Relaxed structures from a DFT study of SiHCl2 adsorbed on Ni/Si-terminated NiSi(111) precovered with 2.6 Si per nm²

They can include metastable forms and reference structures, such as a clean host or a free molecule. Learned potentials proposed many of the starting structures, and made any amorphous part.

A slab (Cl2HNi42Si52), relaxed in rev-vdW-DF2 with the first 51 atoms held:
97
Lattice="12.2077 0 0 -3.6401 9.4845 0 0 0 25" pbc="T T F"
Si 10.925 0.632 6
Si 5.643 3.794 6
Si 0.36 6.955 6
Ni 10.224 2.833 6.214
Ni 4.942 5.995 6.214
Ni -0.341 9.156 6.214
Si 5.426 0.475 6.349
Si 0.144 3.637 6.349
Si 7.069 6.798 6.349
Si 1.746 1.488 6.425
Si 8.671 4.65 6.425
Si 3.389 7.811 6.425
Ni 3.874 2.291 6.56
Ni -1.409 5.453 6.56
Ni 5.516 8.614 6.56
Si 8.455 1.331 6.774
Si 3.172 4.492 6.774
Si -2.11 7.654 6.774
Ni 6.365 2.25 7.511
Ni 1.083 5.412 7.511
Ni 8.008 8.573 7.511
Ni -0.119 1.743 7.78
Ni 6.806 4.905 7.78
Ni 1.523 8.066 7.78
Si 9.998 2.662 8.517
Si 4.716 5.824 8.517
Si -0.567 8.985 8.517
Ni 2.372 1.702 8.731
Ni 9.297 4.863 8.731
Ni 4.015 8.025 8.731
Si 6.102 0.357 8.942
Si 4.499 2.505 8.866
Si 0.82 3.518 8.942
Si -0.783 5.667 8.866
Si 7.745 6.68 8.942
Si 6.142 8.828 8.866
Ni 8.229 1.16 9.077
Ni 2.947 4.321 9.077
Ni -2.336 7.483 9.077
Si 0.603 0.2 9.291
Si 7.528 3.361 9.291
Si 2.246 6.522 9.291
Ni 10.721 1.119 10.028
Ni 5.438 4.28 10.028
Ni 0.156 7.441 10.028
Ni 4.236 0.612 10.296
Ni -1.046 3.773 10.296
Ni 5.879 6.934 10.296
Si 2.147 1.531 11.033
Si 9.072 4.692 11.033
Si 3.789 7.854 11.033
Ni 6.73 0.569 11.229
Ni 1.454 3.732 11.237
Ni 8.39 6.882 11.199
Si 8.854 1.329 11.402
Si 5.189 2.387 11.443
Si 3.587 4.521 11.432
Si -1.694 7.68 11.438
Si 6.825 8.697 11.449
Si -0.118 5.536 11.474
Ni 0.384 0.017 11.604
Ni 7.314 3.199 11.631
Ni 2.02 6.344 11.608
Si -0.287 2.229 11.79
Si 6.603 5.398 11.786
Si 1.327 8.554 11.797
Ni 9.823 3.095 12.45
Ni 4.497 6.318 12.561
Ni -0.784 9.481 12.557
Ni 3.328 2.562 12.81
Ni 4.958 8.896 12.823
Ni -1.977 5.724 12.891
Si 8.151 6.705 13.475
Si 6.544 0.341 13.554
Si 1.258 3.509 13.569
Ni 5.733 2.478 13.725
Ni 0.426 5.628 13.743
Ni 7.347 8.816 13.737
Si 9.589 1.225 14.006
Ni -0.446 1.823 13.994
Si 7.903 2.954 14.012
Si 4.319 4.354 14.026
Ni 6.495 4.995 13.992
Si 2.589 6.083 13.995
Si -0.975 7.534 14.029
Ni 1.201 8.148 13.999
Si -2.694 9.27 14.004
Si 4.196 0.878 14.339
Si -1.148 4.002 14.326
Si 5.826 7.199 14.361
Si 2.027 1.704 14.912
Si 8.899 4.922 14.887
Si 3.647 8.012 14.907
Si 8.767 5.962 16.992
H 7.869 7.148 17.07
Cl -1.55 6.572 17.57
Cl 8.057 4.549 18.319

A slab (Cl2HNi42Si52), relaxed in rev-vdW-DF2 with the first 51 atoms held:
97
Lattice="12.2077 0 0 -3.6401 9.4845 0 0 0 25" pbc="T T F"
Si 10.925 0.632 6
Si 5.643 3.794 6
Si 0.36 6.955 6
Ni 10.224 2.833 6.214
Ni 4.942 5.995 6.214
Ni -0.341 9.156 6.214
Si 5.426 0.475 6.349
Si 0.144 3.637 6.349
Si 7.069 6.798 6.349
Si 1.746 1.488 6.425
Si 8.671 4.65 6.425
Si 3.389 7.811 6.425
Ni 3.874 2.291 6.56
Ni -1.409 5.453 6.56
Ni 5.516 8.614 6.56
Si 8.455 1.331 6.774
Si 3.172 4.492 6.774
Si -2.11 7.654 6.774
Ni 6.365 2.25 7.511
Ni 1.083 5.412 7.511
Ni 8.008 8.573 7.511
Ni -0.119 1.743 7.78
Ni 6.806 4.905 7.78
Ni 1.523 8.066 7.78
Si 9.998 2.662 8.517
Si 4.716 5.824 8.517
Si -0.567 8.985 8.517
Ni 2.372 1.702 8.731
Ni 9.297 4.863 8.731
Ni 4.015 8.025 8.731
Si 6.102 0.357 8.942
Si 4.499 2.505 8.866
Si 0.82 3.518 8.942
Si -0.783 5.667 8.866
Si 7.745 6.68 8.942
Si 6.142 8.828 8.866
Ni 8.229 1.16 9.077
Ni 2.947 4.321 9.077
Ni -2.336 7.483 9.077
Si 0.603 0.2 9.291
Si 7.528 3.361 9.291
Si 2.246 6.522 9.291
Ni 10.721 1.119 10.028
Ni 5.438 4.28 10.028
Ni 0.156 7.441 10.028
Ni 4.236 0.612 10.296
Ni -1.046 3.773 10.296
Ni 5.879 6.934 10.296
Si 2.147 1.531 11.033
Si 9.072 4.692 11.033
Si 3.789 7.854 11.033
Ni 6.748 0.559 11.199
Ni 1.447 3.731 11.229
Ni 8.379 6.894 11.237
Si 8.872 1.357 11.438
Si 5.182 2.373 11.449
Si 3.572 4.491 11.402
Si -0.093 5.549 11.443
Si -1.695 7.682 11.433
Si 6.807 8.698 11.474
Ni 0.378 0.021 11.608
Ni 7.309 3.178 11.604
Ni 2.031 6.361 11.631
Si -0.315 2.231 11.797
Si 6.638 5.391 11.79
Si 1.32 8.559 11.787
Ni 4.541 6.257 12.45
Ni 9.78 3.159 12.558
Ni -0.785 9.48 12.561
Ni 3.315 2.573 12.823
Ni -1.954 5.723 12.811
Ni 4.948 8.885 12.891
Si 6.509 0.382 13.475
Si 1.262 3.502 13.554
Si 8.183 6.671 13.569
Ni 5.705 2.493 13.737
Ni 0.451 5.64 13.725
Ni 7.351 8.789 13.742
Si 9.591 1.21 14.028
Ni -0.441 1.824 13.998
Si 7.871 2.945 14.004
Si 4.307 4.387 14.006
Ni 6.48 4.985 13.994
Si 2.621 6.116 14.012
Si -0.962 7.516 14.026
Ni 1.215 8.156 13.993
Si -2.694 9.243 13.995
Si -1.086 4.038 14.339
Si 5.776 7.164 14.325
Si 4.184 0.875 14.362
Si 2.004 1.688 14.906
Si 8.953 4.864 14.909
Si 3.616 8.086 14.889
Si 3.502 9.141 16.986
H 6.254 0.85 17.062
Cl 9.041 0.27 17.541
Cl 2.803 7.748 18.339

A slab (Cl2HNi42Si52), relaxed in rev-vdW-DF2 with the first 51 atoms held:
97
Lattice="12.2077 0 0 -3.6401 9.4845 0 0 0 25" pbc="T T F"
Si 10.925 0.632 6
Si 5.643 3.794 6
Si 0.36 6.955 6
Ni 10.224 2.833 6.214
Ni 4.942 5.995 6.214
Ni -0.341 9.156 6.214
Si 5.426 0.475 6.349
Si 0.144 3.637 6.349
Si 7.069 6.798 6.349
Si 1.746 1.488 6.425
Si 8.671 4.65 6.425
Si 3.389 7.811 6.425
Ni 3.874 2.291 6.56
Ni -1.409 5.453 6.56
Ni 5.516 8.614 6.56
Si 8.455 1.331 6.774
Si 3.172 4.492 6.774
Si -2.11 7.654 6.774
Ni 6.365 2.25 7.511
Ni 1.083 5.412 7.511
Ni 8.008 8.573 7.511
Ni -0.119 1.743 7.78
Ni 6.806 4.905 7.78
Ni 1.523 8.066 7.78
Si 9.998 2.662 8.517
Si 4.716 5.824 8.517
Si -0.567 8.985 8.517
Ni 2.372 1.702 8.731
Ni 9.297 4.863 8.731
Ni 4.015 8.025 8.731
Si 6.102 0.357 8.942
Si 4.499 2.505 8.866
Si 0.82 3.518 8.942
Si -0.783 5.667 8.866
Si 7.745 6.68 8.942
Si 6.142 8.828 8.866
Ni 8.229 1.16 9.077
Ni 2.947 4.321 9.077
Ni -2.336 7.483 9.077
Si 0.603 0.2 9.291
Si 7.528 3.361 9.291
Si 2.246 6.522 9.291
Ni 10.721 1.119 10.028
Ni 5.438 4.28 10.028
Ni 0.156 7.441 10.028
Ni 4.236 0.612 10.296
Ni -1.046 3.773 10.296
Ni 5.879 6.934 10.296
Si 2.147 1.531 11.033
Si 9.072 4.692 11.033
Si 3.789 7.854 11.033
Ni 6.728 0.569 11.23
Ni 1.455 3.732 11.234
Ni 8.39 6.882 11.198
Si 8.853 1.328 11.401
Si 5.191 2.388 11.443
Si 3.588 4.52 11.432
Si -1.693 7.678 11.441
Si 6.825 8.697 11.445
Si -0.117 5.535 11.475
Ni 0.384 0.017 11.602
Ni 7.315 3.2 11.634
Ni 2.02 6.343 11.607
Si -0.286 2.229 11.787
Si 6.606 5.399 11.79
Si 1.327 8.553 11.799
Ni 9.823 3.093 12.447
Ni 4.499 6.317 12.558
Ni -0.787 9.478 12.559
Ni 3.33 2.562 12.811
Ni 4.958 8.896 12.82
Ni -1.975 5.722 12.889
Si 8.154 6.714 13.477
Si 6.546 0.339 13.557
Si 1.262 3.509 13.566
Ni 5.735 2.477 13.727
Ni 0.427 5.627 13.747
Ni 7.345 8.819 13.73
Si 9.591 1.224 14.006
Ni -0.441 1.817 13.988
Si 7.905 2.948 14.017
Si 4.324 4.355 14.027
Ni 6.502 4.996 13.998
Si 2.592 6.083 13.993
Si -0.976 7.531 14.038
Ni 1.201 8.145 14
Si -2.695 9.265 14.002
Si 4.196 0.875 14.337
Si -1.142 3.994 14.317
Si 5.827 7.199 14.356
Si 2.026 1.7 14.908
Si 8.898 4.927 14.872
Si 3.65 8.01 14.911
Si 9.092 5.793 17.048
H -1.706 6.118 17.399
Cl 7.973 7.499 17.402
Cl 8.44 4.293 18.31

A slab (Cl2HNi42Si52), relaxed in rev-vdW-DF2 with the first 51 atoms held:
97
Lattice="12.2077 0 0 -3.6401 9.4845 0 0 0 25" pbc="T T F"
Si 10.925 0.632 6
Si 5.643 3.794 6
Si 0.36 6.955 6
Ni 10.224 2.833 6.214
Ni 4.942 5.995 6.214
Ni -0.341 9.156 6.214
Si 5.426 0.475 6.349
Si 0.144 3.637 6.349
Si 7.069 6.798 6.349
Si 1.746 1.488 6.425
Si 8.671 4.65 6.425
Si 3.389 7.811 6.425
Ni 3.874 2.291 6.56
Ni -1.409 5.453 6.56
Ni 5.516 8.614 6.56
Si 8.455 1.331 6.774
Si 3.172 4.492 6.774
Si -2.11 7.654 6.774
Ni 6.365 2.25 7.511
Ni 1.083 5.412 7.511
Ni 8.008 8.573 7.511
Ni -0.119 1.743 7.78
Ni 6.806 4.905 7.78
Ni 1.523 8.066 7.78
Si 9.998 2.662 8.517
Si 4.716 5.824 8.517
Si -0.567 8.985 8.517
Ni 2.372 1.702 8.731
Ni 9.297 4.863 8.731
Ni 4.015 8.025 8.731
Si 6.102 0.357 8.942
Si 4.499 2.505 8.866
Si 0.82 3.518 8.942
Si -0.783 5.667 8.866
Si 7.745 6.68 8.942
Si 6.142 8.828 8.866
Ni 8.229 1.16 9.077
Ni 2.947 4.321 9.077
Ni -2.336 7.483 9.077
Si 0.603 0.2 9.291
Si 7.528 3.361 9.291
Si 2.246 6.522 9.291
Ni 10.721 1.119 10.028
Ni 5.438 4.28 10.028
Ni 0.156 7.441 10.028
Ni 4.236 0.612 10.296
Ni -1.046 3.773 10.296
Ni 5.879 6.934 10.296
Si 2.147 1.531 11.033
Si 9.072 4.692 11.033
Si 3.789 7.854 11.033
Ni 6.747 0.559 11.199
Ni 1.447 3.731 11.229
Ni 8.378 6.894 11.237
Si 8.872 1.357 11.438
Si 5.182 2.373 11.449
Si 3.571 4.491 11.402
Si -0.093 5.549 11.443
Si -1.696 7.682 11.432
Si 6.806 8.698 11.474
Ni 0.377 0.021 11.608
Ni 7.309 3.178 11.604
Ni 2.031 6.361 11.631
Si -0.315 2.231 11.797
Si 6.638 5.391 11.79
Si 1.32 8.559 11.787
Ni 4.541 6.257 12.45
Ni 9.78 3.158 12.557
Ni -0.785 9.479 12.561
Ni 3.315 2.573 12.823
Ni -1.955 5.723 12.811
Ni 4.947 8.885 12.891
Si 6.508 0.382 13.476
Si 1.262 3.502 13.555
Si 8.182 6.671 13.569
Ni 5.705 2.493 13.737
Ni 0.45 5.639 13.725
Ni 7.351 8.789 13.743
Si 9.591 1.211 14.028
Ni -0.441 1.824 13.998
Si 7.871 2.946 14.003
Si 4.306 4.386 14.006
Ni 6.48 4.985 13.994
Si 2.621 6.115 14.012
Si -0.963 7.515 14.026
Ni 1.213 8.155 13.992
Si -2.694 9.244 13.995
Si -1.087 4.038 14.339
Si 5.775 7.164 14.325
Si 4.183 0.875 14.361
Si 2.003 1.688 14.908
Si 8.952 4.864 14.911
Si 3.615 8.085 14.889
Si 3.483 9.129 16.991
H 6.21 0.819 17.069
Cl 9.009 0.294 17.548
Cl 2.811 7.715 18.336

A slab (Cl2HNi42Si52), relaxed in rev-vdW-DF2 with the first 51 atoms held:
97
Lattice="12.2077 0 0 -3.6401 9.4845 0 0 0 25" pbc="T T F"
Si 10.925 0.632 6
Si 5.643 3.794 6
Si 0.36 6.955 6
Ni 10.224 2.833 6.214
Ni 4.942 5.995 6.214
Ni -0.341 9.156 6.214
Si 5.426 0.475 6.349
Si 0.144 3.637 6.349
Si 7.069 6.798 6.349
Si 1.746 1.488 6.425
Si 8.671 4.65 6.425
Si 3.389 7.811 6.425
Ni 3.874 2.291 6.56
Ni -1.409 5.453 6.56
Ni 5.516 8.614 6.56
Si 8.455 1.331 6.774
Si 3.172 4.492 6.774
Si -2.11 7.654 6.774
Ni 6.365 2.25 7.511
Ni 1.083 5.412 7.511
Ni 8.008 8.573 7.511
Ni -0.119 1.743 7.78
Ni 6.806 4.905 7.78
Ni 1.523 8.066 7.78
Si 9.998 2.662 8.517
Si 4.716 5.824 8.517
Si -0.567 8.985 8.517
Ni 2.372 1.702 8.731
Ni 9.297 4.863 8.731
Ni 4.015 8.025 8.731
Si 6.102 0.357 8.942
Si 4.499 2.505 8.866
Si 0.82 3.518 8.942
Si -0.783 5.667 8.866
Si 7.745 6.68 8.942
Si 6.142 8.828 8.866
Ni 8.229 1.16 9.077
Ni 2.947 4.321 9.077
Ni -2.336 7.483 9.077
Si 0.603 0.2 9.291
Si 7.528 3.361 9.291
Si 2.246 6.522 9.291
Ni 10.721 1.119 10.028
Ni 5.438 4.28 10.028
Ni 0.156 7.441 10.028
Ni 4.236 0.612 10.296
Ni -1.046 3.773 10.296
Ni 5.879 6.934 10.296
Si 2.147 1.531 11.033
Si 9.072 4.692 11.033
Si 3.789 7.854 11.033
Ni 6.736 0.57 11.237
Ni 1.464 3.72 11.206
Ni 8.372 6.892 11.229
Si 8.869 1.355 11.431
Si 3.589 4.518 11.439
Si -0.099 5.535 11.445
Si -1.712 7.652 11.401
Si 6.832 8.71 11.444
Si 5.164 2.374 11.474
Ni 0.388 0.039 11.632
Ni 7.302 3.181 11.606
Ni 2.027 6.339 11.603
Si -0.32 2.237 11.789
Si 6.611 5.392 11.797
Si 1.356 8.552 11.789
Ni -0.743 9.417 12.448
Ni 9.78 3.152 12.554
Ni 4.498 6.319 12.556
Ni -1.968 5.734 12.819
Ni 4.972 8.883 12.812
Ni 3.306 2.561 12.897
Si 1.227 3.547 13.489
Si 6.542 0.346 13.57
Si 8.188 6.66 13.556
Ni 5.71 2.463 13.741
Ni 0.421 5.656 13.731
Ni 7.377 8.799 13.727
Si 9.603 1.192 14.027
Ni -0.426 1.83 13.996
Si 7.874 2.923 13.992
Si 4.31 4.372 14.029
Ni 6.485 4.984 13.998
Si 2.589 6.104 14.002
Si -0.974 7.546 14.006
Ni 1.2 8.141 13.992
Si -2.66 9.272 14.01
Si 4.134 0.833 14.32
Si -1.104 4.035 14.347
Si 5.839 7.197 14.339
Si 1.968 1.761 14.891
Si 8.931 4.85 14.914
Si 3.669 8.023 14.911
Si 2.037 2.612 17.09
Cl 0.752 4.199 17.437
Cl 3.966 3.254 17.489
H 1.701 1.558 18.087
